Relaxed surfaces of Pd2MnSb (Fm-3m)

Miller indices refer to the conventional cell with roughly a = 6.4 Å. A slab's termination, or an adsorbate's site, needn't be the most stable one. Unless it was free, the lattice is the bulk crystal's, which may come from another functional.

A (110) slab (4 Mn, 8 Pd and 4 Sb atoms, net moment 18.2 μB), relaxed in RPBE with the first 8 atoms held:
16
Lattice="4.6234 0 0 0 6.5384 0 0 0 21.215" pbc="T T F"
Sb 2.312 0 9.452
Pd 0 1.635 9.452
Mn 2.312 3.269 9.452
Pd 0 4.904 9.452
Mn 0 0 11.763
Pd 2.312 1.635 11.763
Sb 0 3.269 11.763
Pd 2.312 4.904 11.763
Sb 0 3.269 7.042
Mn 0 0 7.168
Pd 2.312 1.63 7.296
Pd 2.312 4.908 7.296
Pd 0 1.639 13.919
Pd 0 4.9 13.919
Mn 2.312 3.269 14.048
Sb 2.312 0 14.173

A (110) slab (4 Mn, 8 Pd and 4 Sb atoms, net moment 18.2 μB), relaxed in RPBE with the first 8 atoms held:
16
Lattice="4.6234 0 0 0 6.5384 0 0 0 21.215" pbc="T T F"
Sb 0 3.269 5.792
Mn 0 0 5.918
Pd 2.312 1.63 6.046
Pd 2.312 4.908 6.046
Sb 2.312 0 8.202
Pd 0 1.635 8.202
Mn 2.312 3.269 8.202
Pd 0 4.904 8.202
Mn 0 0 10.503
Sb 0 3.269 10.503
Pd 2.312 1.552 10.554
Pd 2.312 4.986 10.554
Pd 0 1.632 12.655
Pd 0 4.907 12.655
Mn 2.312 3.269 12.773
Sb 2.312 0 12.984

A (110) slab with H added as an adsorbate (1 H, 8 Mn, 16 Pd and 8 Sb atoms, net moment 35.9 μB), relaxed in RPBE with the first 16 atoms held:
33
Lattice="4.6234 6.5384 0 -4.6234 6.5384 0 0 0 21.215" pbc="T T F"
Sb 0 3.269 5.792
Sb 0 9.808 5.792
Mn 0 0 5.918
Mn 0 6.538 5.918
Pd -2.312 4.908 6.046
Pd 2.312 4.908 6.046
Pd -2.312 8.169 6.046
Pd 2.312 8.169 6.046
Pd 0 1.635 8.202
Mn -2.312 3.269 8.202
Mn 2.312 3.269 8.202
Pd 0 4.904 8.202
Sb -2.312 6.538 8.202
Sb 2.312 6.538 8.202
Pd 0 8.173 8.202
Pd 0 11.442 8.202
Sb 0 3.269 10.436
Mn 0 0.008 10.526
Mn 0 6.531 10.526
Sb 0 9.808 10.501
Pd -2.294 4.978 10.565
Pd 2.294 4.978 10.565
Pd -2.329 8.099 10.565
Pd 2.329 8.099 10.565
Pd 0 1.708 12.731
Pd 0 4.831 12.731
Pd 0 8.178 12.654
Pd 0 11.437 12.654
Mn -2.31 9.808 12.8
Mn 2.31 9.808 12.8
Sb -2.312 6.538 12.957
Sb 2.312 6.538 12.957
H 0 3.269 13.665

A (110) slab with H added as an adsorbate (1 H, 8 Mn, 16 Pd and 8 Sb atoms, net moment 35.8 μB), relaxed in RPBE with the first 16 atoms held:
33
Lattice="4.6234 6.5384 0 -4.6234 6.5384 0 0 0 21.215" pbc="T T F"
Sb 0 3.269 5.792
Sb 0 9.808 5.792
Mn 0 0 5.918
Mn 0 6.538 5.918
Pd -2.312 4.908 6.046
Pd 2.312 4.908 6.046
Pd -2.312 8.169 6.046
Pd 2.312 8.169 6.046
Pd 0 1.635 8.202
Mn -2.312 3.269 8.202
Mn 2.312 3.269 8.202
Pd 0 4.904 8.202
Sb -2.312 6.538 8.202
Sb 2.312 6.538 8.202
Pd 0 8.173 8.202
Pd 0 11.442 8.202
Sb 0.206 9.808 10.432
Sb 0.2 3.27 10.504
Mn -4.42 6.522 10.535
Mn 0.203 6.555 10.534
Pd -2.094 4.986 10.576
Pd 2.556 4.984 10.578
Pd -2.067 8.093 10.578
Pd 2.529 8.091 10.577
Pd 0.224 1.63 12.657
Pd 0.224 4.91 12.656
Pd 0.197 8.265 12.731
Pd 0.197 11.348 12.731
Mn -2.069 3.269 12.807
Mn -2.126 9.808 12.789
Sb -2.09 6.544 12.967
Sb 2.535 6.533 12.967
H 0.716 9.807 13.628

A (110) slab with S added as an adsorbate (8 Mn, 16 Pd, 1 S and 8 Sb atoms, net moment 35.6 μB), relaxed in RPBE with the first 16 atoms held:
33
Lattice="4.6234 6.5384 0 -4.6234 6.5384 0 0 0 21.215" pbc="T T F"
Sb 0 3.269 5.792
Sb 0 9.808 5.792
Mn 0 0 5.918
Mn 0 6.538 5.918
Pd -2.312 4.908 6.046
Pd 2.312 4.908 6.046
Pd -2.312 8.169 6.046
Pd 2.312 8.169 6.046
Pd 0 1.635 8.202
Mn -2.312 3.269 8.202
Mn 2.312 3.269 8.202
Pd 0 4.904 8.202
Sb -2.312 6.538 8.202
Sb 2.312 6.538 8.202
Pd 0 8.173 8.202
Pd 0 11.442 8.202
Sb 0.307 3.269 10.501
Mn 0.286 6.472 10.453
Mn -4.338 6.605 10.453
Sb 0.288 9.808 10.476
Pd -2.01 4.934 10.61
Pd 2.667 4.969 10.604
Pd -1.957 8.108 10.604
Pd 2.613 8.143 10.61
Pd 0.334 1.691 12.65
Pd 0.334 4.848 12.65
Pd 0.334 7.916 12.626
Pd 0.334 11.7 12.626
Mn -2.169 3.269 12.948
Mn -1.787 9.808 12.946
Sb -1.987 6.547 12.963
Sb 2.636 6.53 12.963
S 0.335 9.808 14.231

A (110) slab with S added as an adsorbate (8 Mn, 16 Pd, 1 S and 8 Sb atoms, net moment 35.6 μB), relaxed in RPBE with the first 16 atoms held:
33
Lattice="4.6234 6.5384 0 -4.6234 6.5384 0 0 0 21.215" pbc="T T F"
Sb 0 3.269 5.792
Sb 0 9.808 5.792
Mn 0 0 5.918
Mn 0 6.538 5.918
Pd -2.312 4.908 6.046
Pd 2.312 4.908 6.046
Pd -2.312 8.169 6.046
Pd 2.312 8.169 6.046
Pd 0 1.635 8.202
Mn -2.312 3.269 8.202
Mn 2.312 3.269 8.202
Pd 0 4.904 8.202
Sb -2.312 6.538 8.202
Sb 2.312 6.538 8.202
Pd 0 8.173 8.202
Pd 0 11.442 8.202
Sb 0 3.269 10.483
Mn 0 6.601 10.46
Sb 0 9.808 10.503
Mn 0 13.014 10.46
Pd -2.284 4.952 10.589
Pd 2.284 4.952 10.589
Pd -2.339 8.125 10.589
Pd 2.339 8.125 10.589
Pd 0 1.373 12.644
Pd 0 5.166 12.644
Pd 0 8.237 12.654
Pd 0 11.379 12.654
Mn -2.123 3.269 12.946
Mn 2.123 3.269 12.946
Sb -2.312 6.538 12.953
Sb 2.312 6.538 12.953
S 0 3.269 14.233

A (110) slab (8 Mn, 16 Pd and 8 Sb atoms, net moment 36.2 μB), relaxed in RPBE with the first 16 atoms held:
32
Lattice="4.6234 6.5384 0 -4.6234 6.5384 0 0 0 21.215" pbc="T T F"
Sb 0 3.269 5.792
Sb 0 9.808 5.792
Mn 0 0 5.918
Mn 0 6.538 5.918
Pd -2.312 4.908 6.046
Pd 2.312 4.908 6.046
Pd -2.312 8.169 6.046
Pd 2.312 8.169 6.046
Pd 0 1.635 8.202
Mn -2.312 3.269 8.202
Mn 2.312 3.269 8.202
Pd 0 4.904 8.202
Sb -2.312 6.538 8.202
Sb 2.312 6.538 8.202
Pd 0 8.173 8.202
Pd 0 11.442 8.202
Sb 0.29 3.269 10.497
Mn -4.34 6.539 10.493
Mn 0.283 6.538 10.493
Sb 0.288 9.808 10.496
Pd -1.994 4.999 10.57
Pd 2.631 5.003 10.57
Pd -1.992 8.074 10.57
Pd 2.629 8.078 10.57
Pd 0.312 1.629 12.647
Pd 0.312 4.909 12.647
Pd 0.314 8.164 12.647
Pd 0.314 11.452 12.647
Mn -2.004 3.269 12.762
Mn -2.005 9.808 12.762
Sb -2.01 6.54 12.996
Sb 2.614 6.537 12.996
